Relaxed structures from a DFT study of these cases:
- butanoic acid adsorbed on bare W(110)
- the reaction nPrCOOH → C4H7O2* + H* (by C-H scission; nPrCOOH = butanoic acid) on bare W(110)
- the reaction nPrCOOH → C4H7O* + O* + H* (in which further bonds part too; nPrCOOH = butanoic acid) on bare W(110)

They can include metastable forms and reference structures, such as a clean host or a free molecule. Learned potentials proposed many of the starting structures, and made any amorphous part.

A slab (C4H8O2W64), relaxed in r2SCAN+rVV10 with the first 32 atoms held:
78
Lattice="10.9511 0 0 -3.6504 10.3248 0 0 0 27.5" pbc="T T F"
W 0.913 1.291 6
W 3.65 1.291 6
W 6.388 1.291 6
W 9.126 1.291 6
W 0 3.872 6
W 2.738 3.872 6
W 5.476 3.872 6
W 8.213 3.872 6
W -0.913 6.453 6
W 1.825 6.453 6
W 4.563 6.453 6
W 7.301 6.453 6
W -1.825 9.034 6
W 0.913 9.034 6
W 3.65 9.034 6
W 6.388 9.034 6
W 0 0 8.235
W 2.738 0 8.235
W 5.476 0 8.235
W 8.213 0 8.235
W -0.913 2.581 8.235
W 1.825 2.581 8.235
W 4.563 2.581 8.235
W 7.301 2.581 8.235
W -1.825 5.162 8.235
W 0.913 5.162 8.235
W 3.65 5.162 8.235
W 6.388 5.162 8.235
W -2.738 7.744 8.235
W 0 7.744 8.235
W 2.738 7.744 8.235
W 5.476 7.744 8.235
W 7.317 6.48 10.435
W 0.908 1.289 10.477
W 3.644 1.268 10.455
W 6.383 1.293 10.495
W 9.109 1.301 10.481
W 0.002 3.873 10.468
W 2.751 3.867 10.489
W 5.482 3.863 10.505
W 8.206 3.874 10.488
W 1.838 6.446 10.477
W 4.572 6.444 10.491
W -0.905 6.452 10.475
W -1.823 9.037 10.479
W 0.915 9.026 10.478
W 3.649 9.032 10.476
W 6.385 9.04 10.475
W 8.192 0.003 12.643
W 1.794 2.56 12.619
W 10.026 2.6 12.637
W 0.941 5.142 12.638
W -1.806 5.175 12.625
W -2.735 7.75 12.62
W 0.01 7.74 12.644
W 2.756 7.722 12.644
W 5.48 7.75 12.635
W -0.911 10.315 12.635
W 1.809 10.311 12.638
W 7.295 10.32 12.642
W 4.522 2.516 12.671
W 3.627 5.153 12.704
W 6.457 5.226 12.671
W 7.342 2.545 12.754
O 4.647 3.958 14.201
C 5.98 4.35 14.628
O 6.735 3.109 14.803
H 6.231 2.466 15.33
H 7.653 6.278 15.653
H 5.194 5.901 15.821
C 5.903 5.077 15.943
C 7.249 5.608 16.421
H 7.959 4.779 16.508
H 5.474 4.394 16.694
C 7.133 6.348 17.745
H 6.453 7.199 17.657
H 8.102 6.728 18.07
H 6.747 5.696 18.533

A slab (C4H8O2W64), relaxed in r2SCAN+rVV10 with the first 32 atoms held:
78
Lattice="10.9511 0 0 -3.6504 10.3248 0 0 0 27.5" pbc="T T F"
W 0.913 1.291 6
W 3.65 1.291 6
W 6.388 1.291 6
W 9.126 1.291 6
W 0 3.872 6
W 2.738 3.872 6
W 5.476 3.872 6
W 8.213 3.872 6
W -0.913 6.453 6
W 1.825 6.453 6
W 4.563 6.453 6
W 7.301 6.453 6
W -1.825 9.034 6
W 0.913 9.034 6
W 3.65 9.034 6
W 6.388 9.034 6
W 0 0 8.235
W 2.738 0 8.235
W 5.476 0 8.235
W 8.213 0 8.235
W -0.913 2.581 8.235
W 1.825 2.581 8.235
W 4.563 2.581 8.235
W 7.301 2.581 8.235
W -1.825 5.162 8.235
W 0.913 5.162 8.235
W 3.65 5.162 8.235
W 6.388 5.162 8.235
W -2.738 7.744 8.235
W 0 7.744 8.235
W 2.738 7.744 8.235
W 5.476 7.744 8.235
W 2.722 3.846 10.436
W 0.91 1.288 10.478
W 3.653 1.286 10.477
W 6.389 1.294 10.476
W 9.124 1.298 10.477
W -0.007 3.872 10.473
W 5.465 3.881 10.491
W 8.201 3.879 10.474
W -0.916 6.451 10.468
W 1.832 6.45 10.487
W 4.556 6.461 10.505
W 7.287 6.457 10.489
W -1.82 9.036 10.477
W 0.93 9.024 10.481
W 3.656 9.032 10.494
W 6.395 9.055 10.456
W -0.001 0.01 12.635
W 2.742 0.005 12.642
W 8.231 0.01 12.637
W 1.819 2.574 12.621
W 4.559 2.578 12.64
W 7.287 2.6 12.637
W 10.028 2.586 12.643
W 0.896 5.149 12.623
W 9.101 5.183 12.632
W 0.014 7.726 12.636
W -2.706 7.766 12.62
W 1.846 10.322 12.643
W 3.582 5.102 12.675
W 6.412 5.175 12.699
W 5.517 7.805 12.676
W 2.697 7.778 12.753
O 5.4 6.367 14.219
C 4.074 5.965 14.641
O 3.307 7.214 14.787
H 4.578 3.338 15.292
H 3.803 7.864 15.315
H 6.8 4.602 15.439
C 4.08 5.308 16.002
C 4.826 3.983 16.15
C 6.334 4.107 16.296
H 3.025 5.164 16.25
H 6.799 3.124 16.389
H 4.486 6.034 16.726
H 4.424 3.469 17.027
H 6.592 4.693 17.183

A slab (C4H8O2W64), relaxed in r2SCAN+rVV10 with the first 32 atoms held:
78
Lattice="10.9511 0 0 -3.6504 10.3248 0 0 0 27.5" pbc="T T F"
W 0.913 1.291 6
W 3.65 1.291 6
W 6.388 1.291 6
W 9.126 1.291 6
W 0 3.872 6
W 2.738 3.872 6
W 5.476 3.872 6
W 8.213 3.872 6
W -0.913 6.453 6
W 1.825 6.453 6
W 4.563 6.453 6
W 7.301 6.453 6
W -1.825 9.034 6
W 0.913 9.034 6
W 3.65 9.034 6
W 6.388 9.034 6
W 0 0 8.235
W 2.738 0 8.235
W 5.476 0 8.235
W 8.213 0 8.235
W -0.913 2.581 8.235
W 1.825 2.581 8.235
W 4.563 2.581 8.235
W 7.301 2.581 8.235
W -1.825 5.162 8.235
W 0.913 5.162 8.235
W 3.65 5.162 8.235
W 6.388 5.162 8.235
W -2.738 7.744 8.235
W 0 7.744 8.235
W 2.738 7.744 8.235
W 5.476 7.744 8.235
W 0.913 1.292 10.48
W 3.652 1.288 10.473
W 6.388 1.292 10.476
W 9.125 1.291 10.481
W -0.003 3.872 10.477
W 2.739 3.872 10.476
W 5.461 3.88 10.482
W 8.213 3.87 10.474
W 1.839 6.443 10.486
W -0.911 6.453 10.475
W 4.565 6.454 10.476
W 7.303 6.454 10.474
W -1.824 9.034 10.48
W 0.912 9.033 10.473
W 3.649 9.037 10.478
W 6.389 9.037 10.477
W 5.472 0.003 12.642
W 8.214 0.003 12.646
W 1.815 2.566 12.623
W 4.56 2.569 12.626
W 7.299 2.586 12.644
W 10.031 2.577 12.644
W 0.888 5.155 12.623
W 6.393 5.175 12.625
W 9.122 5.16 12.642
W -2.736 7.737 12.645
W 0.001 7.743 12.642
W 2.738 7.765 12.621
W 5.483 7.755 12.636
W -0.912 10.317 12.64
W 7.296 10.32 12.648
W 3.661 5.162 12.777
O 3.362 5.128 14.877
H 5.42 6.176 14.904
H 3.032 2.762 15.836
C 3.996 5.439 15.901
O 5.164 6.012 15.87
H 1.477 4.603 16.56
H 1.757 2.141 16.875
C 2.626 2.801 16.851
C 2.24 4.221 17.243
C 3.425 5.18 17.255
H 3.378 2.39 17.529
H 3.14 6.16 17.656
H 4.237 4.824 17.895
H 1.795 4.224 18.241

A slab (C4H8O2W64), relaxed in r2SCAN+rVV10 with the first 32 atoms held:
78
Lattice="10.9511 0 0 -3.6504 10.3248 0 0 0 27.5" pbc="T T F"
W 0.913 1.291 6
W 3.65 1.291 6
W 6.388 1.291 6
W 9.126 1.291 6
W 0 3.872 6
W 2.738 3.872 6
W 5.476 3.872 6
W 8.213 3.872 6
W -0.913 6.453 6
W 1.825 6.453 6
W 4.563 6.453 6
W 7.301 6.453 6
W -1.825 9.034 6
W 0.913 9.034 6
W 3.65 9.034 6
W 6.388 9.034 6
W 0 0 8.235
W 2.738 0 8.235
W 5.476 0 8.235
W 8.213 0 8.235
W -0.913 2.581 8.235
W 1.825 2.581 8.235
W 4.563 2.581 8.235
W 7.301 2.581 8.235
W -1.825 5.162 8.235
W 0.913 5.162 8.235
W 3.65 5.162 8.235
W 6.388 5.162 8.235
W -2.738 7.744 8.235
W 0 7.744 8.235
W 2.738 7.744 8.235
W 5.476 7.744 8.235
W 0.913 1.289 10.479
W 3.651 1.289 10.478
W 6.388 1.293 10.473
W 9.125 1.291 10.48
W -0.004 3.87 10.471
W 2.736 3.871 10.476
W 5.461 3.883 10.486
W 8.212 3.871 10.473
W 1.841 6.442 10.486
W -0.911 6.454 10.476
W 4.563 6.455 10.475
W 7.303 6.453 10.477
W -1.824 9.033 10.483
W 0.912 9.033 10.476
W 3.651 9.039 10.471
W 6.389 9.034 10.479
W 8.209 0.004 12.64
W 1.816 2.567 12.631
W 4.56 2.561 12.623
W 7.297 2.585 12.64
W 10.036 2.584 12.639
W 0.899 5.148 12.624
W -1.823 5.165 12.643
W 6.408 5.173 12.622
W -2.731 7.748 12.645
W 2.746 7.762 12.623
W 5.487 7.757 12.628
W -0.914 10.316 12.646
W 1.824 10.324 12.643
W -0.001 0.001 12.65
W 0.008 7.738 12.651
W 3.643 5.167 12.781
O 3.812 5.074 14.878
H 1.905 6.414 14.901
H 5.87 6.487 15.78
C 3.271 5.54 15.894
O 2.203 6.286 15.857
H 5.509 4.111 16.549
H 7.207 5.928 16.77
C 6.142 6.16 16.789
C 5.322 4.952 17.221
C 3.824 5.244 17.249
H 5.991 7.005 17.465
H 3.262 4.38 17.625
H 3.578 6.082 17.905
H 5.623 4.629 18.22

A slab (C4H8O2W64), relaxed in r2SCAN+rVV10 with the first 32 atoms held:
78
Lattice="10.9511 0 0 -3.6504 10.3248 0 0 0 27.5" pbc="T T F"
W 0.913 1.291 6
W 3.65 1.291 6
W 6.388 1.291 6
W 9.126 1.291 6
W 0 3.872 6
W 2.738 3.872 6
W 5.476 3.872 6
W 8.213 3.872 6
W -0.913 6.453 6
W 1.825 6.453 6
W 4.563 6.453 6
W 7.301 6.453 6
W -1.825 9.034 6
W 0.913 9.034 6
W 3.65 9.034 6
W 6.388 9.034 6
W 0 0 8.235
W 2.738 0 8.235
W 5.476 0 8.235
W 8.213 0 8.235
W -0.913 2.581 8.235
W 1.825 2.581 8.235
W 4.563 2.581 8.235
W 7.301 2.581 8.235
W -1.825 5.162 8.235
W 0.913 5.162 8.235
W 3.65 5.162 8.235
W 6.388 5.162 8.235
W -2.738 7.744 8.235
W 0 7.744 8.235
W 2.738 7.744 8.235
W 5.476 7.744 8.235
W 2.72 3.852 10.443
W 0.912 1.288 10.48
W 3.654 1.286 10.477
W 6.387 1.287 10.469
W 9.126 1.294 10.478
W -0.004 3.872 10.475
W 5.471 3.879 10.491
W 8.2 3.882 10.481
W 1.837 6.448 10.491
W 4.574 6.45 10.497
W -0.911 6.454 10.475
W 7.299 6.455 10.493
W -1.818 9.035 10.478
W 0.92 9.027 10.476
W 3.657 9.025 10.487
W 6.407 9.047 10.454
W 0.007 0 12.638
W 8.22 0.027 12.621
W -0.908 2.585 12.641
W 1.823 2.577 12.624
W 4.559 2.56 12.626
W 7.28 2.58 12.638
W -1.831 5.179 12.643
W 0.91 5.155 12.637
W 0.021 7.734 12.644
W -2.734 7.761 12.639
W -0.908 10.317 12.645
W 1.85 10.304 12.641
W 3.618 5.091 12.694
W 6.448 5.126 12.748
W 2.72 7.766 12.69
W 5.522 7.79 12.662
O 4.19 7.108 14.131
C 4.295 5.744 14.663
O 5.709 5.477 14.815
H 6.149 6.162 15.348
H 2.555 5.993 15.816
C 3.575 5.631 15.982
H 3.494 4.564 16.205
H 5.011 8.194 16.256
H 3.331 8.302 16.745
C 4.3 7.882 17.024
C 4.215 6.364 17.167
H 5.207 5.944 17.371
H 3.617 6.12 18.049
H 4.61 8.34 17.964

A slab (C4H8O2W64), relaxed in r2SCAN+rVV10 with the first 32 atoms held:
78
Lattice="10.9511 0 0 -3.6504 10.3248 0 0 0 27.5" pbc="T T F"
W 0.913 1.291 6
W 3.65 1.291 6
W 6.388 1.291 6
W 9.126 1.291 6
W 0 3.872 6
W 2.738 3.872 6
W 5.476 3.872 6
W 8.213 3.872 6
W -0.913 6.453 6
W 1.825 6.453 6
W 4.563 6.453 6
W 7.301 6.453 6
W -1.825 9.034 6
W 0.913 9.034 6
W 3.65 9.034 6
W 6.388 9.034 6
W 0 0 8.235
W 2.738 0 8.235
W 5.476 0 8.235
W 8.213 0 8.235
W -0.913 2.581 8.235
W 1.825 2.581 8.235
W 4.563 2.581 8.235
W 7.301 2.581 8.235
W -1.825 5.162 8.235
W 0.913 5.162 8.235
W 3.65 5.162 8.235
W 6.388 5.162 8.235
W -2.738 7.744 8.235
W 0 7.744 8.235
W 2.738 7.744 8.235
W 5.476 7.744 8.235
W 0.914 1.288 10.473
W 3.651 1.292 10.476
W 6.387 1.292 10.481
W 9.126 1.292 10.48
W 0.001 3.872 10.475
W 2.723 3.879 10.483
W 5.475 3.87 10.474
W 8.21 3.872 10.477
W -0.899 6.443 10.486
W 1.828 6.454 10.476
W 4.566 6.454 10.474
W 7.302 6.454 10.475
W -1.825 9.033 10.473
W 0.911 9.036 10.477
W 3.651 9.038 10.478
W 6.389 9.034 10.48
W 2.736 0.001 12.641
W 5.475 0.003 12.647
W 1.823 2.568 12.625
W 4.561 2.586 12.644
W 7.294 2.577 12.645
W 10.028 2.567 12.624
W 3.658 5.176 12.623
W 6.384 5.161 12.641
W 9.101 5.154 12.623
W -2.737 7.741 12.644
W 5.477 7.739 12.646
W 0.001 7.765 12.623
W 2.746 7.756 12.636
W 4.558 10.322 12.649
W 7.302 10.316 12.638
W 0.924 5.164 12.776
O 0.665 5.114 14.877
H 2.718 6.176 14.906
H 0.341 2.739 15.734
C 1.315 5.392 15.9
O 2.477 5.979 15.87
H -1.198 4.579 16.558
H 9.962 2.107 16.69
C -0.096 2.732 16.738
C -0.437 4.14 17.21
C 0.772 5.068 17.251
H 0.619 2.249 17.409
H 0.525 6.029 17.72
H 1.591 4.652 17.845
H -0.869 4.102 18.213

A slab (C4H8O2W64), relaxed in r2SCAN+rVV10 with the first 32 atoms held:
78
Lattice="10.9511 0 0 -3.6504 10.3248 0 0 0 27.5" pbc="T T F"
W 0.913 1.291 6
W 3.65 1.291 6
W 6.388 1.291 6
W 9.126 1.291 6
W 0 3.872 6
W 2.738 3.872 6
W 5.476 3.872 6
W 8.213 3.872 6
W -0.913 6.453 6
W 1.825 6.453 6
W 4.563 6.453 6
W 7.301 6.453 6
W -1.825 9.034 6
W 0.913 9.034 6
W 3.65 9.034 6
W 6.388 9.034 6
W 0 0 8.235
W 2.738 0 8.235
W 5.476 0 8.235
W 8.213 0 8.235
W -0.913 2.581 8.235
W 1.825 2.581 8.235
W 4.563 2.581 8.235
W 7.301 2.581 8.235
W -1.825 5.162 8.235
W 0.913 5.162 8.235
W 3.65 5.162 8.235
W 6.388 5.162 8.235
W -2.738 7.744 8.235
W 0 7.744 8.235
W 2.738 7.744 8.235
W 5.476 7.744 8.235
W 0.895 1.286 10.466
W 3.639 1.299 10.485
W 6.383 1.292 10.478
W 9.116 1.289 10.468
W 0.01 3.863 10.496
W 2.724 3.892 10.479
W 5.475 3.872 10.469
W 8.222 3.865 10.48
W -0.893 6.445 10.485
W 1.828 6.464 10.461
W 4.567 6.454 10.478
W 7.303 6.45 10.475
W -1.826 9.034 10.466
W 0.911 9.038 10.476
W 3.651 9.038 10.48
W 6.386 9.029 10.479
W 8.204 0.001 12.633
W 7.291 2.575 12.633
W 3.658 5.171 12.606
W 6.387 5.161 12.639
W 9.087 5.192 12.607
W 5.476 7.742 12.645
W -2.736 7.754 12.639
W 0.009 7.756 12.627
W 2.73 7.755 12.628
W 7.305 10.31 12.609
W 1.822 2.586 12.704
W 4.571 2.596 12.656
W 10.014 2.568 12.712
W -0.929 10.32 12.651
W 1.838 10.316 12.657
W 0.911 5.185 12.813
H 4.211 0.883 13.739
C 0.762 3.496 14.614
O 0.737 4.828 14.786
O -0.527 2.872 14.882
C 1.912 2.687 14.954
H 3.236 4.353 15.249
H -1.101 3.546 15.281
H 1.623 1.728 15.382
H 3.98 2.784 15.521
C 3.057 3.359 15.682
C 2.787 3.504 17.178
H 1.9 4.12 17.344
H 2.619 2.53 17.641
H 3.629 3.98 17.684

A slab (C4H8O2W64), relaxed in r2SCAN+rVV10 with the first 32 atoms held:
78
Lattice="10.9511 0 0 -3.6504 10.3248 0 0 0 27.5" pbc="T T F"
W 0.913 1.291 6
W 3.65 1.291 6
W 6.388 1.291 6
W 9.126 1.291 6
W 0 3.872 6
W 2.738 3.872 6
W 5.476 3.872 6
W 8.213 3.872 6
W -0.913 6.453 6
W 1.825 6.453 6
W 4.563 6.453 6
W 7.301 6.453 6
W -1.825 9.034 6
W 0.913 9.034 6
W 3.65 9.034 6
W 6.388 9.034 6
W 0 0 8.235
W 2.738 0 8.235
W 5.476 0 8.235
W 8.213 0 8.235
W -0.913 2.581 8.235
W 1.825 2.581 8.235
W 4.563 2.581 8.235
W 7.301 2.581 8.235
W -1.825 5.162 8.235
W 0.913 5.162 8.235
W 3.65 5.162 8.235
W 6.388 5.162 8.235
W -2.738 7.744 8.235
W 0 7.744 8.235
W 2.738 7.744 8.235
W 5.476 7.744 8.235
W 3.631 1.273 10.442
W 0.909 1.29 10.483
W 6.374 1.292 10.472
W 9.123 1.292 10.47
W 0.005 3.87 10.478
W 2.749 3.857 10.483
W 5.475 3.878 10.512
W 8.213 3.872 10.484
W 1.838 6.443 10.482
W 4.58 6.44 10.518
W -0.904 6.45 10.475
W 7.314 6.459 10.476
W -1.829 9.027 10.485
W 0.907 9.034 10.461
W 3.656 9.031 10.473
W 6.395 9.038 10.469
W 2.746 0.002 12.645
W 8.204 0.027 12.604
W 10.934 0.001 12.642
W -0.913 2.579 12.63
W 1.827 2.586 12.64
W 0.939 5.152 12.632
W 0.027 7.715 12.632
W 2.692 7.779 12.639
W 1.826 10.303 12.618
W 4.533 2.496 12.678
W 7.31 2.607 12.672
W 6.526 5.145 12.739
W -1.789 5.17 12.655
W 8.205 7.716 12.654
W 5.477 7.757 12.693
W 3.659 5.18 12.769
H -2.356 9.402 13.709
O 4.032 6.91 13.854
C 5.743 3.394 14.207
O 5.191 4.744 14.212
H 7.656 1.597 15.275
H 6.056 0.938 15.56
C 6.137 3.087 15.636
C 6.751 1.72 15.893
H 6.826 3.871 15.976
H 5.227 3.196 16.241
C 7.11 1.52 17.358
H 7.542 0.533 17.526
H 7.835 2.267 17.688
H 6.224 1.612 17.99

A slab (C4H8O2W64), relaxed in r2SCAN+rVV10 with the first 32 atoms held:
78
Lattice="10.9511 0 0 -3.6504 10.3248 0 0 0 27.5" pbc="T T F"
W 0.913 1.291 6
W 3.65 1.291 6
W 6.388 1.291 6
W 9.126 1.291 6
W 0 3.872 6
W 2.738 3.872 6
W 5.476 3.872 6
W 8.213 3.872 6
W -0.913 6.453 6
W 1.825 6.453 6
W 4.563 6.453 6
W 7.301 6.453 6
W -1.825 9.034 6
W 0.913 9.034 6
W 3.65 9.034 6
W 6.388 9.034 6
W 0 0 8.235
W 2.738 0 8.235
W 5.476 0 8.235
W 8.213 0 8.235
W -0.913 2.581 8.235
W 1.825 2.581 8.235
W 4.563 2.581 8.235
W 7.301 2.581 8.235
W -1.825 5.162 8.235
W 0.913 5.162 8.235
W 3.65 5.162 8.235
W 6.388 5.162 8.235
W -2.738 7.744 8.235
W 0 7.744 8.235
W 2.738 7.744 8.235
W 5.476 7.744 8.235
W 2.718 3.848 10.436
W 0.911 1.288 10.48
W 3.655 1.285 10.476
W 6.388 1.287 10.468
W 9.126 1.295 10.476
W -0.006 3.873 10.474
W 5.471 3.878 10.488
W 8.198 3.884 10.481
W 1.836 6.448 10.49
W -0.911 6.455 10.475
W 4.573 6.45 10.503
W 7.297 6.457 10.494
W -1.816 9.036 10.479
W 0.923 9.024 10.477
W 3.66 9.024 10.489
W 6.407 9.048 10.455
W 0.009 0.001 12.636
W 8.223 0.035 12.62
W -0.91 2.588 12.642
W 1.82 2.576 12.619
W 4.56 2.56 12.629
W 7.282 2.587 12.634
W 0.906 5.157 12.635
W 9.117 5.181 12.644
W 0.026 7.733 12.644
W -2.732 7.763 12.638
W -0.906 10.316 12.644
W 1.853 10.303 12.637
W 3.611 5.081 12.668
W 2.737 7.767 12.703
W 5.523 7.801 12.672
W 6.437 5.135 12.752
O 4.207 7.193 14.196
C 4.271 5.805 14.633
O 5.691 5.504 14.797
H 6.132 6.181 15.339
H 4.849 3.127 15.429
H 2.466 3.85 15.608
H 2.645 6.255 15.887
C 3.558 5.658 15.954
C 3.198 4.222 16.335
C 4.372 3.258 16.408
H 4.045 2.273 16.744
H 4.185 6.114 16.737
H 5.147 3.615 17.092
H 2.686 4.253 17.301
